Relaxed structures from a DFT study of these cases:
- a layer of atomic H on the Ru/Si-terminated CsCl-type RuSi(110) surface; 9.6 H atoms/nm²
- subsurface interstitial H under the Ru/Si-terminated CsCl-type RuSi(110) surface
- inward diffusion of H at the Ru/Si-terminated CsCl-type RuSi(110) surface
- outward diffusion of H at the Ru/Si-terminated CsCl-type RuSi(110) surface
- the transition state for diffusion of H into the Ru/Si-terminated CsCl-type RuSi(110) surface

They can include metastable forms, forms that only their symmetry keeps from distorting, and reference structures, such as a clean host or a free molecule. Many lattices were held, and may come from another functional. Learned potentials proposed many of the starting structures, and made any amorphous part.

A slab (7 H, 36 Ru and 36 Si atoms), relaxed in rev-vdW-DF2 with the first 24 atoms held:
79
Lattice="8.7915 0 0 -2.9305 8.2887 0 0 0 23.9" pbc="T T F"
Ru 4.396 0 5.5
Si 1.954 0.691 5.5
Ru -0.488 1.381 5.5
Si 5.861 2.072 5.5
Ru 3.419 2.763 5.5
Si 0.977 3.454 5.5
Ru -1.465 4.144 5.5
Si 4.884 4.835 5.5
Ru 2.442 5.526 5.5
Si 0 6.216 5.5
Ru -2.442 6.907 5.5
Si 3.907 7.598 5.5
Si 0 0 7.572
Ru 6.349 0.691 7.572
Si 3.907 1.381 7.572
Ru 1.465 2.072 7.572
Si -0.977 2.763 7.572
Ru 5.373 3.454 7.572
Si 2.93 4.144 7.572
Ru 0.488 4.835 7.572
Si -1.954 5.526 7.572
Ru 4.396 6.216 7.572
Si 1.954 6.907 7.572
Ru -0.489 7.598 7.572
Ru 4.396 0 9.632
Si 1.956 0.691 9.643
Ru -0.484 1.384 9.637
Si 5.861 2.073 9.645
Ru 3.421 2.764 9.637
Si 0.977 3.454 9.645
Ru 7.324 4.143 9.635
Si 4.884 4.835 9.645
Ru 2.437 5.524 9.637
Si -0.003 6.216 9.643
Ru -2.443 6.908 9.632
Si 3.907 7.598 9.645
Si 0 0 11.719
Ru 6.349 0.69 11.695
Si 3.911 1.382 11.733
Ru 1.477 2.078 11.708
Si 7.811 2.761 11.732
Ru 5.373 3.454 11.706
Si 2.934 4.146 11.732
Ru 0.476 4.83 11.708
Si 6.834 5.526 11.733
Ru 4.395 6.218 11.694
Si 1.953 6.908 11.719
Ru -0.489 7.598 11.693
Ru -0.486 1.382 13.748
Ru 2.439 5.526 13.748
Ru -2.439 6.909 13.747
Ru 1.461 8.287 13.747
Si 1.945 0.687 13.842
Ru 3.439 2.772 13.785
Si 0.976 3.453 13.847
Ru 7.305 4.137 13.786
Si 0.007 6.221 13.842
Si 3.906 7.599 13.83
Si 5.854 2.092 13.862
Si 4.89 4.818 13.862
Ru 6.345 0.689 15.816
Ru 1.473 2.071 15.823
Ru 0.48 4.836 15.823
Ru 4.398 6.223 15.816
Ru -0.49 7.598 15.827
Si 3.908 1.346 15.907
Si -0.951 2.728 15.918
Ru 5.37 3.456 15.929
Si 2.903 4.18 15.917
Si -1.956 5.561 15.908
Si 0.004 0.012 15.962
Si 1.948 6.897 15.961
H 4.505 3.154 17.288
H 6.234 3.757 17.289
H 6.366 0.685 17.453
H 1.618 2.118 17.451
H 0.346 4.792 17.453
H 4.379 6.23 17.452
H -0.49 7.598 17.462

A slab (7 H, 36 Ru and 36 Si atoms), relaxed in rev-vdW-DF2 with the first 24 atoms held:
79
Lattice="8.7915 0 0 -2.9305 8.2887 0 0 0 23.9" pbc="T T F"
Ru 4.396 0 5.5
Si 1.954 0.691 5.5
Ru -0.488 1.381 5.5
Si 5.861 2.072 5.5
Ru 3.419 2.763 5.5
Si 0.977 3.454 5.5
Ru -1.465 4.144 5.5
Si 4.884 4.835 5.5
Ru 2.442 5.526 5.5
Si 0 6.216 5.5
Ru -2.442 6.907 5.5
Si 3.907 7.598 5.5
Si 0 0 7.572
Ru 6.349 0.691 7.572
Si 3.907 1.381 7.572
Ru 1.465 2.072 7.572
Si -0.977 2.763 7.572
Ru 5.373 3.454 7.572
Si 2.93 4.144 7.572
Ru 0.488 4.835 7.572
Si -1.954 5.526 7.572
Ru 4.396 6.216 7.572
Si 1.954 6.907 7.572
Ru -0.489 7.598 7.572
Ru 4.397 0 9.637
Si 1.955 0.691 9.642
Ru 8.299 1.379 9.637
Si 5.861 2.073 9.642
Ru 3.421 2.764 9.634
Si 0.977 3.454 9.643
Ru -1.461 4.145 9.635
Si 4.885 4.835 9.642
Ru 2.444 5.526 9.639
Si 0.002 6.217 9.644
Ru 6.348 6.906 9.64
Si 3.905 7.597 9.644
Si 0.004 0.003 11.725
Ru 6.341 0.687 11.709
Si 3.905 1.388 11.725
Ru 1.465 2.072 11.692
Si -0.973 2.761 11.724
Ru 5.378 3.456 11.697
Si 2.932 4.137 11.726
Ru 0.491 4.835 11.704
Si -1.95 5.527 11.728
Ru 4.391 6.214 11.713
Si 1.952 6.906 11.736
Ru -0.484 7.601 11.702
Ru -0.485 1.383 13.748
Si 1.962 0.685 13.844
Si 5.861 2.071 13.842
Ru 3.421 2.761 13.754
Si 0.982 3.457 13.845
Ru -1.464 4.145 13.755
Si 4.877 4.828 13.841
Ru 2.419 5.52 13.787
Si -0.007 6.21 13.847
Ru -2.432 6.908 13.756
Si 3.933 7.608 13.829
Ru 1.453 8.279 13.785
Ru 6.376 0.709 15.831
Ru 1.472 2.067 15.823
Ru 5.369 3.448 15.822
Ru 4.416 6.216 15.824
Si 2.069 6.955 15.838
Si 0.002 0.01 15.938
Si -0.972 2.76 15.934
Ru 0.45 4.807 15.877
Si 6.81 5.503 15.901
Ru -0.518 7.586 15.875
Si 3.91 1.39 15.971
Si 2.942 4.138 15.972
H 0.658 6.438 16.792
H 6.359 0.725 17.467
H 1.352 2.021 17.454
H 5.459 3.481 17.455
H 0.142 4.558 17.463
H 4.506 6.223 17.457
H -0.948 7.572 17.452

A slab (7 H, 36 Ru and 36 Si atoms), relaxed in rev-vdW-DF2 with the first 24 atoms held:
79
Lattice="8.7915 0 0 -2.9305 8.2887 0 0 0 23.9" pbc="T T F"
Ru 4.396 0 5.5
Si 1.954 0.691 5.5
Ru -0.488 1.381 5.5
Si 5.861 2.072 5.5
Ru 3.419 2.763 5.5
Si 0.977 3.454 5.5
Ru -1.465 4.144 5.5
Si 4.884 4.835 5.5
Ru 2.442 5.526 5.5
Si 0 6.216 5.5
Ru -2.442 6.907 5.5
Si 3.907 7.598 5.5
Si 0 0 7.572
Ru 6.349 0.691 7.572
Si 3.907 1.381 7.572
Ru 1.465 2.072 7.572
Si -0.977 2.763 7.572
Ru 5.373 3.454 7.572
Si 2.93 4.144 7.572
Ru 0.488 4.835 7.572
Si -1.954 5.526 7.572
Ru 4.396 6.216 7.572
Si 1.954 6.907 7.572
Ru -0.489 7.598 7.572
Ru 4.391 -0.001 9.645
Si 1.952 0.692 9.642
Ru 8.299 1.381 9.636
Si 5.861 2.067 9.643
Ru 3.421 2.764 9.638
Si 0.981 3.454 9.64
Ru 7.325 4.145 9.645
Si 4.882 4.84 9.639
Ru 2.448 5.53 9.633
Si 0.002 6.216 9.642
Ru -2.441 6.908 9.644
Si 3.908 7.597 9.643
Si 8.788 0 11.727
Ru 6.344 0.69 11.713
Si 3.903 1.377 11.721
Ru 1.459 2.068 11.694
Si -0.97 2.763 11.709
Ru 5.362 3.451 11.72
Si 2.929 4.149 11.724
Ru 0.512 4.843 11.696
Si -1.951 5.523 11.722
Ru 4.397 6.217 11.712
Si 1.96 6.903 11.724
Ru -0.497 7.591 11.718
Ru -1.422 4.161 13.731
Si 1.946 0.685 13.846
Ru -0.482 1.384 13.758
Si 5.872 2.117 13.798
Ru 3.368 2.734 13.771
Si 4.891 4.818 13.838
Ru 2.467 5.525 13.793
Si 0.011 6.22 13.847
Ru 6.325 6.894 13.795
Ru 1.447 8.28 13.781
Si 0.974 3.447 13.851
Si 3.905 7.574 13.863
Ru 6.361 0.714 15.822
Si 4.009 1.394 15.839
Ru 5.396 3.456 15.757
Ru 0.499 4.837 15.84
Si 8.756 0.015 15.854
Ru 1.436 2.06 15.889
Si 2.924 4.125 15.909
Si -1.927 5.505 15.891
Ru 4.397 6.188 15.934
Si 1.935 6.932 15.92
Ru -0.531 7.585 15.873
Si -0.956 2.753 15.953
H 2.616 0.884 16.825
H 3.547 5.865 17.297
H 5.286 6.466 17.282
H -0.985 7.293 17.418
H 6.421 0.752 17.457
H 0.975 2.031 17.462
H 0.676 4.899 17.469

A slab (7 H, 36 Ru and 36 Si atoms), relaxed in rev-vdW-DF2 with the first 24 atoms held:
79
Lattice="8.7915 0 0 -2.9305 8.2887 0 0 0 23.9" pbc="T T F"
Ru 4.396 0 5.5
Si 1.954 0.691 5.5
Ru -0.488 1.381 5.5
Si 5.861 2.072 5.5
Ru 3.419 2.763 5.5
Si 0.977 3.454 5.5
Ru -1.465 4.144 5.5
Si 4.884 4.835 5.5
Ru 2.442 5.526 5.5
Si 0 6.216 5.5
Ru -2.442 6.907 5.5
Si 3.907 7.598 5.5
Si 0 0 7.572
Ru 6.349 0.691 7.572
Si 3.907 1.381 7.572
Ru 1.465 2.072 7.572
Si -0.977 2.763 7.572
Ru 5.373 3.454 7.572
Si 2.93 4.144 7.572
Ru 0.488 4.835 7.572
Si -1.954 5.526 7.572
Ru 4.396 6.216 7.572
Si 1.954 6.907 7.572
Ru -0.489 7.598 7.572
Ru 4.393 0 9.635
Si 1.954 0.696 9.643
Ru -0.481 1.383 9.632
Si 5.864 2.073 9.642
Ru 3.427 2.766 9.643
Si 0.976 3.455 9.645
Ru 7.325 4.143 9.644
Si 4.883 4.836 9.644
Ru 2.432 5.521 9.635
Si -0.001 6.211 9.641
Ru 6.349 6.905 9.64
Si 3.905 7.597 9.642
Si 8.788 0.002 11.707
Ru 6.361 0.697 11.686
Si 3.913 1.388 11.718
Ru 1.477 2.078 11.709
Si -0.975 2.763 11.731
Ru 5.383 3.461 11.724
Si 2.928 4.146 11.731
Ru 0.475 4.831 11.719
Si 6.834 5.526 11.731
Ru 4.369 6.21 11.695
Si 1.951 6.909 11.716
Ru -0.489 7.6 11.71
Ru 4.431 0.015 13.732
Ru 6.305 6.891 13.73
Si 1.956 0.654 13.806
Ru -0.484 1.377 13.755
Ru 3.437 2.771 13.786
Ru -1.46 4.145 13.824
Ru 2.41 5.525 13.783
Si -0.006 6.24 13.838
Si 3.915 7.6 13.84
Si 5.855 2.086 13.861
Si 0.968 3.473 13.87
Si 4.884 4.822 13.863
Ru 6.339 0.69 15.838
Ru 1.48 2.049 15.825
Ru 4.386 6.215 15.833
Ru -0.502 7.613 15.755
Si 3.905 1.384 15.914
Si -0.947 2.701 15.878
Ru 5.382 3.451 15.924
Si 2.927 4.151 15.866
Ru 0.478 4.874 15.931
Si 6.812 5.576 15.873
Si 1.953 6.928 15.895
Si 8.764 0.038 15.976
H 4.518 3.136 17.283
H 6.24 3.757 17.28
H -0.394 4.594 17.284
H 1.334 5.257 17.276
H 4.11 6.129 17.449
H 6.417 0.717 17.475
H 1.57 2.028 17.459

A slab (7 H, 36 Ru and 36 Si atoms), relaxed in rev-vdW-DF2 with the first 24 atoms held:
79
Lattice="8.7915 0 0 -2.9305 8.2887 0 0 0 23.9" pbc="T T F"
Ru 4.396 0 5.5
Si 1.954 0.691 5.5
Ru -0.488 1.381 5.5
Si 5.861 2.072 5.5
Ru 3.419 2.763 5.5
Si 0.977 3.454 5.5
Ru -1.465 4.144 5.5
Si 4.884 4.835 5.5
Ru 2.442 5.526 5.5
Si 0 6.216 5.5
Ru -2.442 6.907 5.5
Si 3.907 7.598 5.5
Si 0 0 7.572
Ru 6.349 0.691 7.572
Si 3.907 1.381 7.572
Ru 1.465 2.072 7.572
Si -0.977 2.763 7.572
Ru 5.373 3.454 7.572
Si 2.93 4.144 7.572
Ru 0.488 4.835 7.572
Si -1.954 5.526 7.572
Ru 4.396 6.216 7.572
Si 1.954 6.907 7.572
Ru -0.489 7.598 7.572
Ru 4.395 0 9.635
Si 1.955 0.696 9.641
Ru -0.478 1.385 9.636
Si 5.863 2.071 9.641
Ru 3.426 2.764 9.647
Si 0.979 3.453 9.645
Ru 7.32 4.142 9.648
Si 4.882 4.835 9.643
Ru 2.434 5.522 9.636
Si 0 6.211 9.64
Ru -2.443 6.906 9.639
Si 3.907 7.598 9.639
Ru 6.363 0.696 11.688
Si 3.912 1.379 11.726
Ru 1.48 2.076 11.717
Si -0.974 2.761 11.727
Ru 5.369 3.45 11.733
Si 2.929 4.144 11.733
Ru 0.479 4.831 11.717
Si 6.836 5.525 11.724
Ru 4.376 6.209 11.693
Si 1.953 6.914 11.707
Ru -0.487 7.597 11.706
Si -2.929 8.286 11.71
Ru 4.429 0.017 13.739
Ru 6.316 6.892 13.729
Si 1.964 0.648 13.826
Ru -0.479 1.377 13.756
Ru 3.405 2.769 13.828
Ru 7.321 4.135 13.802
Si 4.905 4.828 13.842
Ru 2.422 5.532 13.775
Si 0.001 6.242 13.829
Si 3.908 7.599 13.835
Si 5.852 2.083 13.861
Si 0.973 3.447 13.859
Ru 6.341 0.687 15.831
Si 3.017 4.247 15.803
Ru 4.426 6.237 15.839
Ru -0.494 7.578 15.764
Si 8.779 0.022 15.945
Si 3.911 1.348 15.925
Ru 1.447 2 15.887
Si 7.815 2.706 15.864
Ru 5.381 3.454 15.932
Ru 0.476 4.84 15.882
Si -1.944 5.541 15.888
Si 1.965 6.89 15.976
H 1.67 3.631 16.783
H 4.517 3.111 17.283
H 6.251 3.756 17.286
H -0.034 4.844 17.44
H 6.433 0.719 17.468
H 1.176 1.695 17.473
H 4.308 6.226 17.474

A slab (7 H, 36 Ru and 36 Si atoms), relaxed in rev-vdW-DF2 with the first 24 atoms held:
79
Lattice="8.7915 0 0 -2.9305 8.2887 0 0 0 23.9" pbc="T T F"
Ru 4.396 0 5.5
Si 1.954 0.691 5.5
Ru -0.488 1.381 5.5
Si 5.861 2.072 5.5
Ru 3.419 2.763 5.5
Si 0.977 3.454 5.5
Ru -1.465 4.144 5.5
Si 4.884 4.835 5.5
Ru 2.442 5.526 5.5
Si 0 6.216 5.5
Ru -2.442 6.907 5.5
Si 3.907 7.598 5.5
Si 0 0 7.572
Ru 6.349 0.691 7.572
Si 3.907 1.381 7.572
Ru 1.465 2.072 7.572
Si -0.977 2.763 7.572
Ru 5.373 3.454 7.572
Si 2.93 4.144 7.572
Ru 0.488 4.835 7.572
Si -1.954 5.526 7.572
Ru 4.396 6.216 7.572
Si 1.954 6.907 7.572
Ru -0.489 7.598 7.572
Ru 4.393 0 9.636
Si 1.955 0.696 9.642
Ru -0.48 1.384 9.632
Si 5.865 2.071 9.641
Ru 3.428 2.767 9.643
Si 0.976 3.454 9.645
Ru 7.325 4.144 9.644
Si 4.882 4.837 9.643
Ru 2.429 5.521 9.638
Si -0.001 6.21 9.641
Ru 6.348 6.906 9.642
Si 3.905 7.598 9.641
Si 8.789 0.003 11.704
Ru 6.363 0.696 11.685
Si 3.915 1.387 11.716
Ru 1.479 2.077 11.709
Si -0.974 2.762 11.73
Ru 5.384 3.46 11.725
Si 2.927 4.146 11.731
Ru 0.473 4.828 11.724
Si 6.833 5.526 11.728
Ru 4.368 6.208 11.697
Si 1.952 6.907 11.717
Ru -0.486 7.599 11.713
Ru 4.437 0.017 13.735
Ru 6.306 6.891 13.729
Si 1.962 0.653 13.804
Ru -0.478 1.38 13.751
Ru 3.44 2.772 13.783
Ru 7.324 4.144 13.825
Ru 2.406 5.521 13.787
Si -0.007 6.236 13.839
Si 3.916 7.602 13.843
Si 5.857 2.088 13.857
Si 0.969 3.472 13.874
Si 4.881 4.824 13.86
Ru -0.495 7.611 15.75
Ru 6.353 0.706 15.835
Ru 1.483 2.041 15.827
Ru 4.384 6.211 15.833
Si 3.908 1.373 15.915
Si -0.938 2.7 15.871
Ru 5.366 3.453 15.909
Si 2.92 4.145 15.87
Ru 0.476 4.861 15.945
Si 6.813 5.587 15.868
Si 1.953 6.938 15.892
Si 8.769 0.025 15.963
H -0.414 4.59 17.294
H 1.334 5.19 17.3
H 6.39 0.731 17.476
H 1.474 1.99 17.464
H 4.125 6.111 17.453
H 4.996 3.313 17.634
H 5.823 3.623 17.612

A slab (7 H, 36 Ru and 36 Si atoms), relaxed in rev-vdW-DF2 with the first 24 atoms held:
79
Lattice="8.7915 0 0 -2.9305 8.2887 0 0 0 23.9" pbc="T T F"
Ru 4.396 0 5.5
Si 1.954 0.691 5.5
Ru -0.488 1.381 5.5
Si 5.861 2.072 5.5
Ru 3.419 2.763 5.5
Si 0.977 3.454 5.5
Ru -1.465 4.144 5.5
Si 4.884 4.835 5.5
Ru 2.442 5.526 5.5
Si 0 6.216 5.5
Ru -2.442 6.907 5.5
Si 3.907 7.598 5.5
Si 0 0 7.572
Ru 6.349 0.691 7.572
Si 3.907 1.381 7.572
Ru 1.465 2.072 7.572
Si -0.977 2.763 7.572
Ru 5.373 3.454 7.572
Si 2.93 4.144 7.572
Ru 0.488 4.835 7.572
Si -1.954 5.526 7.572
Ru 4.396 6.216 7.572
Si 1.954 6.907 7.572
Ru -0.489 7.598 7.572
Si 1.953 0.697 9.642
Ru 8.302 1.382 9.629
Si 5.862 2.073 9.644
Ru 3.423 2.765 9.636
Si 0.976 3.453 9.645
Ru -1.463 4.147 9.64
Si 4.882 4.835 9.645
Ru 2.432 5.523 9.636
Si 0.001 6.213 9.642
Ru -2.441 6.908 9.644
Si 3.905 7.598 9.645
Ru 1.462 8.288 9.639
Si 8.789 0.003 11.715
Ru 6.359 0.694 11.692
Si 3.912 1.388 11.726
Ru 1.464 2.073 11.694
Si 7.812 2.762 11.726
Ru 5.378 3.457 11.704
Si 2.93 4.143 11.732
Ru 0.479 4.834 11.722
Si 6.828 5.523 11.729
Ru 4.373 6.21 11.695
Si 1.957 6.906 11.727
Ru -0.481 7.601 11.722
Ru 3.425 2.759 13.732
Ru 6.306 6.892 13.737
Ru 4.447 0.019 13.763
Si 1.96 0.648 13.822
Ru -0.473 1.387 13.752
Ru 7.298 4.138 13.797
Ru 2.433 5.52 13.789
Si -0.012 6.254 13.833
Si 3.914 7.606 13.841
Si 5.852 2.092 13.867
Si 0.971 3.467 13.856
Si 4.868 4.818 13.872
H 3.087 2.677 15.508
Ru 6.396 0.715 15.845
Ru 1.469 2.058 15.843
Ru -0.5 7.607 15.767
Si -0.956 2.752 15.886
Ru 5.334 3.448 15.929
Ru 0.444 4.86 15.856
Si 6.819 5.534 15.897
Ru 4.417 6.242 15.855
Si 1.95 6.92 15.937
Si 0.018 0.039 15.952
Si 4.012 1.148 16.089
Si 2.83 4.45 16.103
H 4.451 3.121 17.276
H 6.196 3.755 17.28
H 6.549 0.759 17.477
H 1.381 2.016 17.475
H 0.181 4.825 17.47
H 4.499 6.289 17.491

A slab (7 H, 36 Ru and 36 Si atoms), relaxed in rev-vdW-DF2 with the first 24 atoms held:
79
Lattice="8.7915 0 0 -2.9305 8.2887 0 0 0 23.9" pbc="T T F"
Ru 4.396 0 5.5
Si 1.954 0.691 5.5
Ru -0.488 1.381 5.5
Si 5.861 2.072 5.5
Ru 3.419 2.763 5.5
Si 0.977 3.454 5.5
Ru -1.465 4.144 5.5
Si 4.884 4.835 5.5
Ru 2.442 5.526 5.5
Si 0 6.216 5.5
Ru -2.442 6.907 5.5
Si 3.907 7.598 5.5
Si 0 0 7.572
Ru 6.349 0.691 7.572
Si 3.907 1.381 7.572
Ru 1.465 2.072 7.572
Si -0.977 2.763 7.572
Ru 5.373 3.454 7.572
Si 2.93 4.144 7.572
Ru 0.488 4.835 7.572
Si -1.954 5.526 7.572
Ru 4.396 6.216 7.572
Si 1.954 6.907 7.572
Ru -0.489 7.598 7.572
Si 1.951 0.696 9.638
Ru -0.475 1.381 9.625
Si 5.866 2.073 9.639
Ru 3.423 2.765 9.635
Si 0.977 3.45 9.642
Ru -1.462 4.142 9.645
Si 4.88 4.836 9.644
Ru 2.434 5.521 9.64
Si -0.002 6.211 9.642
Ru 6.348 6.901 9.642
Si 3.908 7.599 9.642
Ru 1.46 8.288 9.635
Si 8.788 -0.001 11.713
Ru 6.374 0.701 11.669
Si 3.905 1.403 11.7
Ru 1.475 2.076 11.706
Si 7.814 2.757 11.729
Ru 5.373 3.459 11.71
Si 2.928 4.147 11.731
Ru 0.483 4.832 11.733
Si 6.824 5.516 11.723
Ru 4.373 6.216 11.705
Si 1.955 6.915 11.702
Ru -0.49 7.594 11.717
Ru 4.447 0.113 13.696
Ru 6.309 6.89 13.747
Si 1.971 0.638 13.827
Ru -0.473 1.375 13.754
Ru 3.417 2.803 13.784
Ru 7.298 4.117 13.8
Ru 2.43 5.549 13.803
Si -0.1 6.181 13.795
Si 5.866 2.092 13.87
Si 0.979 3.431 13.872
Si 4.884 4.812 13.876
Si 3.927 7.614 13.855
H 1.639 6.893 14.512
Ru -0.417 7.538 15.739
Ru 6.352 0.68 15.846
Ru 1.502 1.994 15.833
Si 3.925 1.342 15.898
Si -0.943 2.67 15.913
Ru 5.361 3.439 15.938
Si 2.916 4.128 15.916
Ru 0.467 4.791 15.868
Si -1.941 5.521 15.91
Ru 4.418 6.214 15.861
Si -2.893 8.269 15.939
Si 2.041 6.698 16.347
H 4.522 3.154 17.314
H 6.263 3.738 17.274
H 6.552 0.747 17.474
H 1.6 1.949 17.468
H 0.212 4.62 17.47
H 4.589 6.264 17.489

A slab (7 H, 36 Ru and 36 Si atoms), relaxed in rev-vdW-DF2 with the first 24 atoms held:
79
Lattice="8.7915 0 0 -2.9305 8.2887 0 0 0 23.9" pbc="T T F"
Ru 4.396 0 5.5
Si 1.954 0.691 5.5
Ru -0.488 1.381 5.5
Si 5.861 2.072 5.5
Ru 3.419 2.763 5.5
Si 0.977 3.454 5.5
Ru -1.465 4.144 5.5
Si 4.884 4.835 5.5
Ru 2.442 5.526 5.5
Si 0 6.216 5.5
Ru -2.442 6.907 5.5
Si 3.907 7.598 5.5
Si 0 0 7.572
Ru 6.349 0.691 7.572
Si 3.907 1.381 7.572
Ru 1.465 2.072 7.572
Si -0.977 2.763 7.572
Ru 5.373 3.454 7.572
Si 2.93 4.144 7.572
Ru 0.488 4.835 7.572
Si -1.954 5.526 7.572
Ru 4.396 6.216 7.572
Si 1.954 6.907 7.572
Ru -0.489 7.598 7.572
Ru 4.394 0 9.644
Si 1.953 0.695 9.642
Ru -0.479 1.385 9.636
Si 5.863 2.072 9.645
Ru 3.416 2.761 9.639
Si 0.977 3.455 9.645
Ru 7.322 4.143 9.636
Si 4.883 4.834 9.644
Ru 2.444 5.527 9.629
Si 0.001 6.211 9.642
Ru -2.44 6.909 9.639
Si 3.91 7.598 9.646
Si 8.788 0 11.728
Ru 6.373 0.697 11.695
Si 3.917 1.384 11.729
Ru 1.475 2.074 11.722
Si -0.976 2.763 11.732
Ru 5.367 3.45 11.703
Si 2.933 4.145 11.727
Ru 0.49 4.835 11.694
Si 6.832 5.519 11.726
Ru 4.386 6.212 11.694
Si 1.956 6.905 11.715
Ru -0.497 7.595 11.72
Ru 4.438 0.016 13.736
Ru 7.32 4.145 13.73
Si 1.965 0.654 13.832
Ru -0.478 1.386 13.789
Ru 3.445 2.77 13.797
Ru 2.424 5.521 13.752
Si -0.008 6.261 13.821
Ru 6.299 6.886 13.764
Si 3.901 7.589 13.841
Si 5.877 2.087 13.871
Si 0.98 3.441 13.856
Si 4.893 4.814 13.868
H -1.146 4.233 15.505
Ru 0.475 4.851 15.844
Ru 4.35 6.19 15.846
Ru -0.476 7.593 15.766
Ru 6.327 0.663 15.855
Si 3.925 1.376 15.898
Ru 1.507 2.049 15.856
Ru 5.412 3.456 15.929
Si 2.906 4.156 15.885
Si -2.927 8.278 15.936
Si 1.934 6.866 15.951
Si 7.912 2.459 16.102
Si 6.733 5.766 16.096
H 4.549 3.148 17.279
H 6.293 3.776 17.279
H 6.249 0.616 17.491
H 1.764 2.085 17.471
H 0.576 4.899 17.475
H 4.195 6.146 17.477

A slab (7 H, 36 Ru and 36 Si atoms), relaxed in rev-vdW-DF2 with the first 24 atoms held:
79
Lattice="8.7915 0 0 -2.9305 8.2887 0 0 0 23.9" pbc="T T F"
Ru 4.396 0 5.5
Si 1.954 0.691 5.5
Ru -0.488 1.381 5.5
Si 5.861 2.072 5.5
Ru 3.419 2.763 5.5
Si 0.977 3.454 5.5
Ru -1.465 4.144 5.5
Si 4.884 4.835 5.5
Ru 2.442 5.526 5.5
Si 0 6.216 5.5
Ru -2.442 6.907 5.5
Si 3.907 7.598 5.5
Si 0 0 7.572
Ru 6.349 0.691 7.572
Si 3.907 1.381 7.572
Ru 1.465 2.072 7.572
Si -0.977 2.763 7.572
Ru 5.373 3.454 7.572
Si 2.93 4.144 7.572
Ru 0.488 4.835 7.572
Si -1.954 5.526 7.572
Ru 4.396 6.216 7.572
Si 1.954 6.907 7.572
Ru -0.489 7.598 7.572
Si 1.957 0.695 9.645
Ru -0.479 1.387 9.632
Si 5.862 2.079 9.638
Ru 3.425 2.76 9.638
Si 0.975 3.454 9.646
Ru 7.316 4.144 9.631
Si 4.885 4.836 9.644
Ru 2.438 5.52 9.632
Si -0.001 6.209 9.644
Ru -2.438 6.912 9.641
Si 3.909 7.6 9.643
Ru 1.463 8.286 9.645
Si 0.003 0.006 11.713
Ru 6.369 0.704 11.683
Si 3.922 1.377 11.746
Ru 1.49 2.069 11.712
Si -0.973 2.769 11.728
Ru 5.376 3.456 11.714
Si 2.94 4.131 11.711
Ru 0.465 4.819 11.694
Si 6.832 5.523 11.734
Ru 4.383 6.218 11.69
Si 1.954 6.9 11.71
Ru -0.49 7.587 11.73
Ru 4.457 0.007 13.741
Ru 2.401 5.467 13.702
Si 1.967 0.655 13.837
Ru -0.46 1.408 13.759
Ru 3.452 2.754 13.803
Ru 7.313 4.157 13.797
Ru 6.291 6.9 13.759
Si 3.949 7.68 13.792
Si 5.869 2.102 13.878
Si 0.977 3.459 13.872
Si 4.875 4.82 13.864
Si 0.006 6.264 13.855
H 2.888 6.519 14.957
Ru 1.492 2.054 15.843
Ru -0.527 7.588 15.781
Ru 6.375 0.721 15.857
Si 3.904 1.356 15.898
Si -0.931 2.762 15.915
Ru 5.377 3.483 15.94
Si 2.894 4.126 15.933
Ru 0.485 4.865 15.859
Si 6.826 5.551 15.887
Ru 4.323 6.218 15.864
Si -0.009 0.032 15.968
Si 1.805 7.094 16.372
H 4.514 3.201 17.304
H 6.256 3.774 17.293
H 6.591 0.832 17.479
H 1.573 2.05 17.477
H 0.359 4.798 17.488
H 4.689 6.322 17.456

A slab (7 H, 36 Ru and 36 Si atoms), relaxed in rev-vdW-DF2 with the first 24 atoms held:
79
Lattice="8.7915 0 0 -2.9305 8.2887 0 0 0 23.9" pbc="T T F"
Ru 4.396 0 5.5
Si 1.954 0.691 5.5
Ru -0.488 1.381 5.5
Si 5.861 2.072 5.5
Ru 3.419 2.763 5.5
Si 0.977 3.454 5.5
Ru -1.465 4.144 5.5
Si 4.884 4.835 5.5
Ru 2.442 5.526 5.5
Si 0 6.216 5.5
Ru -2.442 6.907 5.5
Si 3.907 7.598 5.5
Si 0 0 7.572
Ru 6.349 0.691 7.572
Si 3.907 1.381 7.572
Ru 1.465 2.072 7.572
Si -0.977 2.763 7.572
Ru 5.373 3.454 7.572
Si 2.93 4.144 7.572
Ru 0.488 4.835 7.572
Si -1.954 5.526 7.572
Ru 4.396 6.216 7.572
Si 1.954 6.907 7.572
Ru -0.489 7.598 7.572
Ru 4.388 0.001 9.64
Si 1.953 0.699 9.643
Ru -0.479 1.388 9.637
Si 5.866 2.065 9.634
Ru 3.418 2.765 9.639
Si 0.98 3.454 9.645
Ru -1.465 4.146 9.65
Si 4.879 4.836 9.62
Ru 2.428 5.522 9.634
Si 0.006 6.213 9.633
Ru -2.441 6.91 9.644
Si 3.902 7.612 9.626
Si 8.784 0.005 11.726
Ru 6.357 0.699 11.688
Si 3.916 1.385 11.744
Ru 1.479 2.075 11.723
Si -0.973 2.753 11.741
Ru 5.373 3.413 11.692
Si 2.911 4.133 11.742
Ru 0.492 4.829 11.732
Si -1.856 5.558 11.716
Ru 4.345 6.258 11.662
Si 1.95 6.915 11.73
Ru -0.485 7.605 11.724
H 5.2 4.968 12.336
Ru 6.285 6.878 13.748
Ru 4.429 0.012 13.752
Si 1.951 0.64 13.844
Ru -0.479 1.37 13.771
Ru 3.45 2.769 13.812
Ru 7.293 4.114 13.805
Ru 2.451 5.532 13.782
Si -0.009 6.252 13.848
Si 5.86 2.074 13.89
Si 0.979 3.447 13.882
Si 3.902 7.59 13.872
Si 4.862 4.785 14.111
Ru 0.464 4.858 15.846
Ru -0.5 7.59 15.775
Ru 6.344 0.682 15.857
Si 3.901 1.353 15.937
Ru 1.484 2.04 15.853
Si -0.943 2.715 15.931
Si -1.949 5.535 15.94
Ru 4.391 6.228 15.927
Si 8.776 0.039 15.987
Ru 5.383 3.419 16.019
Si 2.881 4.176 15.959
Si 1.951 6.877 15.989
H 4.523 3.096 17.373
H 6.252 3.73 17.369
H 6.449 0.713 17.492
H 1.55 2.031 17.488
H 0.351 4.858 17.479
H 4.286 6.194 17.562
